Relaxed structures: Pm-3m LaZn(100) on Fm-3m Cu(100)

4 cells of LaZn(100) on 9 of Cu(100), with [001] along [011]; the film is strained by +1.3% and +1.3% in the plane and −1.8% along its normal. The learned potential PET-MAD placed the film on the substrate, for up to three pairs of terminations. DFT then relaxed up to 6 Å on each side of the interface, with the rest of the substrate held and the rest of the film rigid, and the same atoms of each slab alone.

The interface (63 Cu, 16 La and 16 Zn atoms), relaxed in r2SCAN+rVV10:
95
Lattice="7.5718 0 0 0 7.5718 0 0 0 38.4" pbc="T T F"
Cu 0 2.523 6.948
Cu 2.524 2.523 6.948
Cu 5.048 2.523 6.948
Cu 0 5.047 6.948
Cu 2.524 5.047 6.948
Cu 5.048 5.047 6.948
Cu 0 7.57 6.948
Cu 2.524 7.57 6.948
Cu 5.048 7.57 6.948
Cu 1.261 1.261 8.666
Cu 3.785 1.261 8.666
Cu 6.309 1.261 8.666
Cu 1.261 3.784 8.666
Cu 3.785 3.784 8.666
Cu 6.309 3.784 8.666
Cu 1.261 6.308 8.666
Cu 3.785 6.308 8.666
Cu 6.309 6.308 8.666
Cu 0.001 0.001 10.444
Cu 2.525 0.001 10.444
Cu 5.048 0.001 10.444
Cu 0.001 2.525 10.444
Cu 2.525 2.525 10.444
Cu 5.048 2.525 10.444
Cu 0.001 5.049 10.444
Cu 2.525 5.049 10.444
Cu 5.048 5.049 10.444
Cu 1.262 1.262 12.198
Cu 3.786 1.262 12.198
Cu 6.31 1.262 12.198
Cu 1.262 3.786 12.198
Cu 3.786 3.786 12.198
Cu 6.31 3.786 12.198
Cu 1.262 6.31 12.198
Cu 3.786 6.31 12.198
Cu 6.31 6.31 12.198
Cu 0 0.001 13.975
Cu 5.047 0 13.975
Cu 2.524 2.524 13.964
Cu 5.051 2.524 13.976
Cu 7.568 2.524 13.976
Cu 0 5.048 13.975
Cu 5.048 5.048 13.975
Cu 2.524 5.052 13.976
Cu 2.524 7.568 13.976
Cu 1.27 1.271 15.744
Cu 3.777 1.271 15.744
Cu 6.309 1.267 15.742
Cu 1.27 3.778 15.744
Cu 3.777 3.778 15.744
Cu 6.309 3.782 15.742
Cu 1.266 6.311 15.742
Cu 3.781 6.311 15.742
Cu 6.309 6.311 15.726
Cu 2.524 2.524 17.546
Cu 5.079 2.524 17.525
Cu 7.539 2.525 17.522
Cu 2.524 5.081 17.523
Cu 5.066 5.067 17.495
Cu 7.552 5.068 17.494
Cu 2.524 7.541 17.524
Cu 5.066 7.554 17.496
Cu 7.552 7.554 17.494
Zn 1.161 1.165 19.248
Zn 1.162 3.885 19.246
Zn 3.884 3.887 19.25
Zn 3.884 1.163 19.252
La 6.312 6.31 20.051
La 6.308 2.527 20.548
La 2.518 6.311 20.548
La 2.518 2.528 21.558
Zn 0.32 0.33 22.343
Zn 4.717 0.327 22.331
Zn 0.32 4.724 22.347
Zn 4.717 4.727 22.335
La 2.509 2.53 24.493
La 6.295 2.53 24.493
La 2.509 6.316 24.493
La 6.295 6.316 24.493
Zn 0.616 0.637 26.328
Zn 4.402 0.637 26.328
Zn 0.616 4.423 26.328
Zn 4.402 4.423 26.328
La 2.51 2.529 28.093
La 6.295 2.529 28.093
La 2.51 6.315 28.093
La 6.295 6.315 28.093
Zn 0.62 0.631 29.996
Zn 4.406 0.631 29.996
Zn 0.62 4.417 29.996
Zn 4.406 4.417 29.996
La 2.511 2.52 31.603
La 6.296 2.52 31.603
La 2.511 6.306 31.603
La 6.296 6.306 31.603

The strained slab of Pm-3m LaZn(100) alone (16 La and 16 Zn atoms), relaxed in r2SCAN+rVV10:
32
Lattice="7.5718 0 0 0 7.5718 0 0 0 25.6" pbc="T T F"
Zn 1.124 0.13 6.439
Zn 3.882 0.13 6.446
Zn 1.124 4.942 6.443
Zn 3.882 4.942 6.449
La 6.287 2.537 7.445
La 2.499 2.535 8.035
La 6.289 6.324 8.034
La 2.497 6.325 8.634
Zn 4.712 0.964 9.747
Zn 0.286 4.112 9.75
Zn 4.71 4.114 9.744
Zn 0.285 0.965 9.753
La 2.492 2.542 11.875
La 6.278 2.542 11.875
La 2.492 6.328 11.875
La 6.278 6.328 11.875
Zn 0.599 0.649 13.71
Zn 4.385 0.649 13.71
Zn 0.599 4.435 13.71
Zn 4.385 4.435 13.71
La 2.492 2.541 15.476
La 6.278 2.541 15.476
La 2.492 6.327 15.476
La 6.278 6.327 15.476
Zn 0.602 0.643 17.378
Zn 4.388 0.643 17.378
Zn 0.602 4.429 17.378
Zn 4.388 4.429 17.378
La 2.493 2.532 18.986
La 6.279 2.532 18.986
La 2.493 6.318 18.986
La 6.279 6.318 18.986

The interface (63 Cu, 16 La and 16 Zn atoms), relaxed in r2SCAN+rVV10:
95
Lattice="7.5718 0 0 0 7.5718 0 0 0 40.32" pbc="T T F"
Cu 0 2.523 7.447
Cu 2.524 2.523 7.447
Cu 5.048 2.523 7.447
Cu 0 5.047 7.447
Cu 2.524 5.047 7.447
Cu 5.048 5.047 7.447
Cu 0 7.57 7.447
Cu 2.524 7.57 7.447
Cu 5.048 7.57 7.447
Cu 1.261 1.261 9.165
Cu 3.785 1.261 9.165
Cu 6.309 1.261 9.165
Cu 1.261 3.784 9.165
Cu 3.785 3.784 9.165
Cu 6.309 3.784 9.165
Cu 1.261 6.308 9.165
Cu 3.785 6.308 9.165
Cu 6.309 6.308 9.165
Cu 0.001 0.001 10.943
Cu 2.525 0.001 10.943
Cu 5.048 0.001 10.943
Cu 0.001 2.525 10.943
Cu 2.525 2.525 10.943
Cu 5.048 2.525 10.943
Cu 0.001 5.049 10.943
Cu 2.525 5.049 10.943
Cu 5.048 5.049 10.943
Cu 1.262 1.262 12.697
Cu 3.786 1.262 12.697
Cu 6.31 1.262 12.697
Cu 1.262 3.786 12.697
Cu 3.786 3.786 12.697
Cu 6.31 3.786 12.697
Cu 1.262 6.31 12.697
Cu 3.786 6.31 12.697
Cu 6.31 6.31 12.697
Cu 0.018 2.523 14.479
Cu 2.505 2.523 14.479
Cu 5.048 2.523 14.472
Cu 0.019 5.068 14.488
Cu 2.505 5.068 14.488
Cu 5.048 5.068 14.478
Cu 0.019 7.555 14.489
Cu 2.505 7.555 14.489
Cu 5.048 7.555 14.48
Cu 3.758 1.235 16.192
Cu 6.338 1.235 16.193
Cu 3.758 3.813 16.183
Cu 6.337 3.813 16.184
Cu 1.262 1.232 16.286
Cu 1.261 3.816 16.277
Cu 3.756 6.313 16.28
Cu 6.34 6.313 16.28
Cu 1.262 6.314 16.378
Cu 5.047 2.528 17.779
Cu 2.567 2.53 17.949
Cu 7.528 2.529 17.95
Cu 5.048 5.004 17.939
Cu 5.048 0.043 17.953
Cu 2.565 5.009 18.139
Cu 7.531 5.008 18.14
Cu 2.565 0.042 18.16
Cu 7.531 0.04 18.161
La 1.264 2.461 20.527
La 5.051 2.467 20.477
La 5.051 6.261 20.523
La 1.267 6.258 20.627
Zn 3.206 0.621 22.356
Zn 6.896 0.619 22.356
Zn 3.204 4.32 22.354
Zn 6.898 4.322 22.353
La 1.265 6.26 24.008
La 1.264 2.47 24.076
La 5.051 6.256 24.084
La 5.052 2.468 24.169
Zn 3.158 0.577 25.993
Zn 6.944 0.577 25.993
Zn 3.158 4.363 25.993
Zn 6.944 4.363 25.993
La 1.265 2.47 27.828
La 5.051 2.47 27.828
La 1.265 6.256 27.828
La 5.051 6.256 27.828
Zn 3.165 0.578 29.661
Zn 6.951 0.578 29.661
Zn 3.165 4.364 29.661
Zn 6.951 4.364 29.661
La 1.268 2.463 31.493
La 5.054 2.463 31.493
La 1.268 6.249 31.493
La 5.054 6.249 31.493
Zn 3.164 0.57 33.103
Zn 6.95 0.57 33.103
Zn 3.164 4.356 33.103
Zn 6.95 4.356 33.103

The strained slab of Pm-3m LaZn(100) alone (16 La and 16 Zn atoms), relaxed in r2SCAN+rVV10:
32
Lattice="7.5718 0 0 0 7.5718 0 0 0 25.6" pbc="T T F"
La 1.268 2.484 6.429
La 5.053 2.483 6.439
La 1.268 6.27 6.442
La 5.055 6.268 6.457
Zn 3.155 0.598 8.013
Zn 6.952 0.598 8.013
Zn 3.154 4.369 8.014
Zn 6.953 4.368 8.015
La 1.269 2.482 9.993
La 5.054 2.485 9.986
La 1.266 6.268 9.985
La 5.052 6.271 9.982
Zn 3.16 0.591 11.865
Zn 6.946 0.591 11.865
Zn 3.16 4.376 11.865
Zn 6.946 4.376 11.865
La 1.267 2.484 13.7
La 5.053 2.484 13.7
La 1.267 6.269 13.7
La 5.053 6.269 13.7
Zn 3.167 0.591 15.533
Zn 6.953 0.591 15.533
Zn 3.167 4.377 15.533
Zn 6.953 4.377 15.533
La 1.27 2.476 17.364
La 5.056 2.476 17.364
La 1.27 6.262 17.364
La 5.056 6.262 17.364
Zn 3.166 0.583 18.975
Zn 6.952 0.583 18.975
Zn 3.166 4.369 18.975
Zn 6.952 4.369 18.975
